Relaxed crystal structures

Pa3Sb4 (I-43d), relaxed in PBEsol:
{"group": "I-43d", "cell": {"a": 9.024}, "sites": [["Sb", "16c", 0.0799, 0.0799, 0.0799], ["Pa", "12a", 0.375, 0, 0.25]]}
